Relaxed structures from a DFT study of these cases:
- W on Ga's site with added F near the interface of amorphous Al2O3 on amorphous InGaZnO4
- W on Ga's site near the interface of amorphous Al2O3 on amorphous InGaZnO4

They can include metastable forms and reference structures, such as a clean host or a free molecule. Learned potentials proposed many of the starting structures, and made any amorphous part.

A periodic cell (Al52FGa19In20O158WZn20, charge +1, net moment 1 μB), relaxed in HSE06:
271
Lattice="11 0 0 0 11 0 0 0 25.6374" pbc="T T T"
O 7.625 9.471 0.246
O 0.278 9.912 0.249
Ga 8.281 3.77 0.307
Zn 6.965 0.276 0.424
In 2.601 3.952 0.479
Zn 3.643 0.527 0.553
O 5.692 7.23 0.697
O 5.938 3.26 1.15
Ga 5.709 5.327 1.084
O 8.972 5.316 1.12
In 10.948 6.111 1.122
In 3.533 7.482 1.121
O 1.369 7.702 1.127
In 9.439 9.024 1.131
O 3.854 5.39 1.314
O 3.42 9.736 1.379
O 3.14 2.185 1.524
O 9.062 2.627 1.548
Zn 10.964 2.844 1.616
O 0.498 0.944 1.745
Zn 1.562 9.653 1.788
O 5.718 0.35 1.93
O 0.912 4.428 2.144
Ga 5.857 2.064 2.487
O 9.792 7.452 2.605
O 8.995 10.409 2.648
O 6.375 5.561 2.897
Zn 8.501 5.748 3.006
Ga 10.55 0.236 3.131
In 4.668 9.916 3.058
O 4.227 7.819 3.201
Ga 2.913 1.858 3.288
Zn 8.784 2.727 3.449
O 0.609 9.663 3.527
O 1.321 6.651 3.741
O 7.121 1.846 3.803
O 4.629 2.554 3.813
O 3.179 0.142 3.899
Ga 1.409 4.773 3.883
Ga 0.012 7.884 3.948
Zn 5.041 4.578 3.988
O 6.375 9.383 4.073
O 1.658 2.735 4.243
In 6.114 7.352 4.224
O 9.178 4.385 4.279
O 9.971 1.367 4.423
In 7.804 10.868 4.4
O 3.222 4.957 4.534
Zn 3.081 7.021 4.58
Zn 1.969 10.115 4.919
O 7.934 6.797 5.077
Ga 5.652 2.099 5.428
Zn 10.863 2.712 5.595
O 6.126 3.929 5.586
O 0.747 4.589 5.673
O 4.924 6.694 5.833
O 10.857 7.897 5.794
O 2.591 8.553 5.836
O 6.606 0.668 5.98
In 2.659 3.546 6.049
In 8.177 4.869 5.989
O 8.794 10.026 6.06
O 4.004 1.873 6.422
In 8.88 7.997 6.646
O 0.948 10.532 6.632
Zn 0.42 6.104 6.764
O 1.288 2.337 7.109
Zn 5.438 5.069 7.075
Zn 2.415 0.707 7.152
O 9.596 2.33 7.157
Ga 1.029 8.723 7.225
In 10.008 0.197 7.335
O 9.548 6.001 7.299
In 3.939 7.83 7.298
In 6.693 10.442 7.607
O 4.716 9.744 7.701
O 3.77 4.058 7.753
O 1.809 7.095 7.849
O 7.316 4.526 7.932
O 7.208 8.392 7.858
O 10.352 8.8 8.329
Ga 4.3 2.322 8.357
O 6.024 1.742 8.533
In 7.965 2.499 8.501
O 4.746 6.219 8.555
O 8.341 0.23 8.662
In 0.308 2.948 8.824
O 3.2 0.902 8.908
Zn 8.849 5.356 8.974
O 2.235 9.482 9.114
O 10.902 0.914 9.369
Ga 3.456 4.926 9.437
In 6.373 7.277 9.354
Ga 4.036 10.126 9.395
O 9.517 3.679 9.646
O 1.635 4.345 9.669
Zn 1.824 7.725 9.816
Zn 1.591 0.166 10.049
Ga 9.887 8.033 9.968
O 4.696 8.396 10.041
O 8.359 6.886 10.104
O 4.297 3.291 10.15
In 9.283 0.289 10.604
Zn 5.899 1.67 10.565
O 0.242 6.995 10.634
O 5.165 10.91 10.618
O 7.819 1.853 10.733
O 3.055 6.338 10.753
O 9.289 9.324 11.217
O 5.791 6.437 11.359
O 2.003 1.496 11.501
In 1.149 5.249 11.563
F 0.723 10.146 11.58
Ga 3.381 2.667 11.658
In 9.074 3.148 11.717
W 4.316 7.536 11.74
O 3.019 8.926 11.826
Zn 7.726 6.519 12.001
O 10.937 3.682 12.267
O 4.874 1.768 12.495
O 2.845 4.167 12.51
O 8.123 4.764 12.5
Zn 5.224 10.664 12.489
O 9.95 1.169 12.573
O 5.553 8.701 12.551
Ga 0.812 1.381 12.892
Ga 9.663 9.01 13.01
Ga 1.834 9.397 13.114
O 8.168 7.908 13.295
O 3.765 6.954 13.388
O 0.351 8.324 13.474
O 0.581 5.667 13.605
Zn 4.039 4.933 13.708
Ga 5.842 2.383 13.899
O 7.68 2.401 13.859
O 1.455 10.971 13.941
Ga 6.655 8.644 14.036
Al 0.055 4.066 14.083
O 5.823 4.218 14.118
Al 7.778 4.269 14.137
O 6.315 10.476 14.175
O 0.917 2.543 14.292
O 9.446 10.087 14.495
Al 0.523 7.017 14.66
In 9.223 1.199 14.784
O 2.934 9.167 14.832
O 9.434 3.902 14.856
O 7.503 5.736 15.121
Al 3.619 7.565 15.336
O 5.676 7.703 15.339
O 5.319 1.661 15.523
O 4.089 5.783 15.558
O 1.943 6.817 15.623
Al 1.953 10.483 15.623
O 10.131 7.325 15.678
Al 6.178 0.133 15.805
O 3.048 3.5 15.8
Al 5.833 5.737 15.829
Al 1.365 2.559 16.044
O 0.651 4.33 16.039
Al 9.787 9.104 15.954
Al 2.383 5.131 16.134
Al 8.568 6.636 16.229
O 7.848 0.43 16.276
O 2.255 1.067 16.286
O 8.12 8.441 16.32
O 0.416 9.758 16.33
O 10.496 1.954 16.425
Al 4.535 2.922 16.542
Al 9.815 3.655 16.684
O 5.473 9.868 16.809
O 5.743 4.21 16.865
Al 6.468 8.33 16.976
O 8.945 5.214 17.247
O 8.078 2.902 17.267
O 3.89 7.77 17.291
O 6.745 6.5 17.375
O 2.683 10.203 17.586
Al 7.295 4.407 17.675
Al 7.908 1.26 17.831
O 2.462 5.299 17.88
Al 4.147 9.395 17.874
O 4.226 2.058 18.001
O 1.511 2.654 18.029
Al 0.927 9.65 18.043
Al 2.588 1.119 18.136
Al 2.708 6.958 18.365
O 10.327 3.586 18.508
O 1.346 8.024 18.536
O 6.455 0.63 18.627
O 10.185 9.18 18.59
Al 10.889 1.867 18.673
Al 1.126 4.368 18.682
O 6.699 8.583 18.733
O 0.877 0.275 18.806
O 9.331 0.906 18.79
O 0.111 5.825 18.919
Al 9.454 5.136 19.227
Al 7.201 6.877 19.184
O 8.938 6.931 19.32
Al 10.693 7.524 19.292
O 7.472 4.838 19.368
Al 5.09 1.59 19.497
O 4.516 9.415 19.637
Al 9.474 10.38 19.668
Al 6.351 10.054 19.811
O 3.301 0.909 19.87
O 3.45 6.809 19.952
O 0.469 1.975 20.438
O 5.996 2.88 20.431
O 1.882 4.291 20.351
O 5.941 6.466 20.362
O 7.977 10.24 20.489
Al 0.974 0.25 20.711
Al 6.151 4.695 20.804
Al 4.832 7.828 20.764
O 2.038 9.787 20.837
O 5.557 0.438 20.869
O 9.777 4.778 20.941
Al 3.711 10.51 20.932
O 0.103 7.541 21.014
Al 2.942 5.536 21.059
O 10.432 10.45 21.092
O 6.181 8.872 21.447
Al 1.308 3.047 21.488
O 4.373 4.643 21.617
Al 6.619 1.743 21.804
Al 0.05 5.844 21.815
Al 1.653 8.221 21.792
O 3.604 8.287 22.026
Al 7.603 9.67 22.118
O 8.293 2.404 22.222
O 1.814 6.329 22.151
O 7.201 4.925 22.295
Al 8.886 4.271 22.395
O 1.01 0.532 22.51
O 2.708 2.513 22.499
O 0.429 4.016 22.632
O 3.846 10.962 22.706
Al 4.153 3.446 22.903
Al 10.614 10.29 22.873
O 6.987 0.151 22.962
O 9.056 9.114 22.971
O 5.647 2.533 23.071
O 9.772 5.997 23.079
Al 2.476 0.902 23.289
O 0.76 8.907 23.285
O 5.038 6.482 23.598
Al 5.344 10.831 23.637
Al 6.588 5.807 23.709
Al 4.133 7.931 23.658
Al 8.756 1.792 23.834
Al 9.268 7.513 23.768
O 10.007 0.559 24.163
O 9.327 3.59 24.195
O 7.575 7.21 24.205
O 5.364 9.157 24.247
Al 0.117 3.92 24.328
O 4.083 3.545 24.664
O 2.804 8 24.764
O 2.152 0.529 24.929
O 5.195 0.89 25.037
Al 5.735 2.708 24.958
Al 1.04 8.405 25.017
O 7.516 1.993 25.099
O 6.705 4.658 25.084
O 1.018 5.122 25.209
O 10.26 7.672 25.235
Al 6.553 8.252 25.223
O 0.569 2.553 25.329
Al 0.467 0.729 25.497

A periodic cell (Al52Ga20In20O158Zn20), relaxed in r2SCAN:
270
Lattice="11 0 0 0 11 0 0 0 25.6374" pbc="T T T"
Ga 8.272 3.767 0.329
O 7.615 9.477 0.27
O 0.293 9.917 0.279
Zn 6.967 0.282 0.463
In 2.576 3.936 0.504
Zn 3.646 0.518 0.581
O 5.694 7.219 0.745
Ga 5.702 5.314 1.122
O 8.94 5.33 1.136
O 5.936 3.262 1.183
In 10.934 6.118 1.167
In 3.523 7.466 1.171
O 1.36 7.703 1.161
In 9.439 9.035 1.166
O 3.845 5.368 1.358
O 3.413 9.731 1.402
O 3.149 2.172 1.555
O 9.05 2.624 1.576
Zn 10.949 2.845 1.669
O 0.499 0.955 1.781
Zn 1.56 9.637 1.838
O 5.705 0.354 1.957
O 0.897 4.43 2.178
Ga 5.846 2.068 2.525
O 8.979 10.446 2.65
O 9.767 7.45 2.655
O 6.369 5.558 2.941
Zn 8.469 5.774 3.021
In 4.657 9.909 3.096
Ga 10.548 0.234 3.169
Ga 2.902 1.849 3.321
O 4.199 7.811 3.255
Zn 8.777 2.75 3.479
O 0.589 9.651 3.556
O 7.118 1.853 3.845
O 1.311 6.664 3.769
O 3.147 0.127 3.931
O 4.62 2.549 3.854
Ga 1.385 4.791 3.926
Zn 5.029 4.577 4.025
Ga 10.977 7.876 4.032
O 6.389 9.379 4.074
O 1.633 2.737 4.256
O 9.178 4.424 4.274
In 6.09 7.354 4.3
O 9.96 1.394 4.433
In 7.812 10.862 4.455
O 3.21 4.955 4.553
Zn 3.069 7.02 4.686
Zn 1.968 10.052 4.957
O 7.921 6.828 5.152
Ga 5.69 2.09 5.471
Zn 10.914 2.66 5.616
O 6.144 3.933 5.605
O 0.728 4.592 5.727
O 4.884 6.698 5.886
O 10.854 7.88 5.863
O 2.593 8.524 5.907
In 8.238 4.899 6.028
O 8.948 10.005 5.971
O 6.652 0.66 6.051
In 2.652 3.539 6.075
O 4.021 1.868 6.426
O 0.961 10.539 6.626
Zn 0.454 6.143 6.828
In 8.847 8.05 6.75
Zn 2.543 0.605 7.103
O 1.32 2.256 7.1
Zn 5.468 5.043 7.093
O 9.636 2.332 7.164
In 10.019 0.167 7.347
O 9.564 6.033 7.356
Ga 1.071 8.757 7.362
In 3.964 7.822 7.456
O 4.485 9.936 7.541
O 3.733 4.064 7.771
In 6.478 10.568 7.819
O 7.376 4.516 7.935
O 1.821 7.087 7.935
O 7.086 8.488 7.91
O 10.306 8.846 8.344
O 6.023 1.826 8.449
Ga 4.266 2.355 8.368
In 7.995 2.527 8.494
O 8.316 0.244 8.647
O 4.859 6.108 8.568
In 0.326 2.943 8.797
O 3.172 0.941 8.944
Zn 8.843 5.406 9.041
O 2.027 9.56 9.031
O 10.854 0.913 9.396
Ga 3.953 10.126 9.359
Ga 3.509 4.974 9.475
In 6.313 7.357 9.502
O 9.546 3.708 9.643
O 1.694 4.199 9.714
O 4.425 8.342 9.686
Zn 1.564 0.215 9.969
Zn 1.94 7.82 10.02
Ga 9.961 8.014 9.993
O 8.399 6.964 10.11
O 4.343 3.255 10.168
O 5.415 10.857 10.278
Zn 5.87 1.736 10.506
In 9.183 0.29 10.592
O 0.283 6.946 10.609
O 7.79 1.915 10.698
O 3.005 6.26 10.755
O 5.816 6.43 11.312
O 9.693 9.409 11.254
O 1.985 1.383 11.474
Ga 3.334 2.63 11.617
In 1.229 5.225 11.571
O 2.804 9.054 11.572
In 9.117 3.157 11.703
Ga 4.248 7.586 11.652
Zn 7.611 6.519 12.012
Zn 5.206 10.649 12.246
O 0.035 3.537 12.273
O 5.515 8.816 12.332
O 4.844 1.627 12.381
O 9.926 1.103 12.507
O 8.269 4.818 12.51
O 2.863 4.065 12.589
Ga 0.769 1.409 12.853
Ga 9.698 9.004 13.073
O 8.155 7.97 13.237
Ga 2.046 9.239 13.166
Zn 4.19 5.173 13.405
O 3.647 7.046 13.37
O 0.416 8.31 13.433
O 0.5 5.614 13.569
Ga 5.811 2.332 13.78
O 7.665 2.367 13.763
Ga 6.526 8.668 13.834
O 1.394 10.876 13.782
O 5.828 4.171 13.913
Al 0.048 4.011 14.103
Al 7.745 4.24 14.078
O 6.357 10.505 14.094
O 0.814 2.425 14.354
O 9.496 10.098 14.544
Al 0.541 6.983 14.603
In 9.216 1.217 14.781
O 9.402 3.791 14.857
O 2.969 9.211 14.854
O 7.488 5.7 15.093
Al 3.64 7.526 15.173
O 5.71 7.723 15.279
O 5.311 1.659 15.439
O 4.112 5.761 15.507
Al 1.879 10.508 15.503
O 1.952 6.808 15.582
O 10.148 7.314 15.616
Al 6.182 0.126 15.714
O 3.023 3.459 15.813
Al 5.826 5.788 15.833
O 0.64 4.312 16.001
Al 9.812 9.09 15.995
Al 1.374 2.546 16.075
Al 2.433 5.124 16.075
Al 8.587 6.626 16.165
O 7.833 0.45 16.26
O 2.235 1.023 16.261
O 0.456 9.744 16.329
O 8.174 8.412 16.375
O 10.505 1.932 16.532
Al 4.546 2.907 16.485
Al 9.803 3.639 16.695
O 5.755 4.199 16.796
O 5.495 9.889 16.774
Al 6.489 8.352 16.925
O 8.946 5.22 17.22
O 8.075 2.902 17.288
O 3.925 7.768 17.274
O 6.718 6.5 17.361
Al 7.285 4.417 17.647
O 2.728 10.232 17.691
Al 7.898 1.251 17.829
O 2.465 5.298 17.84
Al 4.184 9.389 17.855
O 4.256 2.034 17.958
O 1.535 2.645 18.031
Al 0.983 9.658 18.042
Al 2.612 1.099 18.128
Al 2.736 6.959 18.326
O 10.335 3.597 18.513
O 1.363 8.018 18.525
O 6.462 0.621 18.649
Al 10.878 1.855 18.628
O 10.2 9.182 18.567
Al 1.142 4.37 18.668
O 6.7 8.6 18.709
O 0.866 0.274 18.814
O 9.311 0.898 18.806
O 0.118 5.828 18.919
Al 9.456 5.139 19.222
Al 7.199 6.896 19.157
O 7.469 4.842 19.349
O 8.94 6.937 19.322
Al 10.705 7.529 19.276
Al 5.096 1.603 19.486
O 4.534 9.422 19.65
Al 9.477 10.367 19.665
Al 6.36 10.059 19.805
O 3.312 0.957 19.886
O 3.446 6.811 19.942
O 1.886 4.29 20.347
O 0.452 1.98 20.435
O 5.997 2.89 20.435
O 5.945 6.48 20.354
O 7.983 10.216 20.501
Al 0.965 0.26 20.712
Al 6.159 4.709 20.793
Al 4.824 7.837 20.762
O 5.561 0.446 20.882
O 9.77 4.791 20.946
O 2.053 9.805 20.851
Al 3.726 10.545 20.926
O 0.107 7.557 21.009
Al 2.939 5.542 21.053
O 10.433 10.437 21.099
Al 1.298 3.048 21.484
O 6.175 8.862 21.48
O 4.375 4.658 21.624
Al 6.61 1.747 21.812
Al 0.041 5.861 21.816
Al 1.661 8.229 21.795
O 3.598 8.257 22.046
Al 7.601 9.662 22.133
O 8.291 2.402 22.239
O 1.805 6.321 22.158
O 7.204 4.93 22.299
Al 8.89 4.264 22.401
O 1.005 0.538 22.523
O 2.704 2.521 22.507
O 0.411 4.003 22.645
O 3.849 10.96 22.721
Al 4.146 3.461 22.914
Al 10.616 10.291 22.884
O 6.988 0.148 22.985
O 9.057 9.116 22.998
O 5.645 2.546 23.086
O 9.775 6.005 23.097
Al 2.478 0.908 23.3
O 0.766 8.908 23.303
O 5.027 6.456 23.648
Al 6.587 5.797 23.724
Al 4.125 7.911 23.68
Al 5.343 10.817 23.664
Al 9.261 7.514 23.797
Al 8.749 1.784 23.854
O 10.013 0.562 24.193
O 9.321 3.589 24.22
O 7.569 7.201 24.238
Al 0.111 3.93 24.347
O 5.352 9.143 24.28
O 4.07 3.541 24.684
O 2.8 7.988 24.795
O 2.158 0.542 24.948
Al 5.728 2.712 24.975
Al 1.041 8.404 25.04
O 5.192 0.889 25.059
O 7.51 1.987 25.125
O 6.696 4.637 25.094
O 1.002 5.147 25.228
O 10.252 7.678 25.266
Al 6.545 8.245 25.26
O 0.579 2.572 25.37
Al 0.474 0.736 25.53
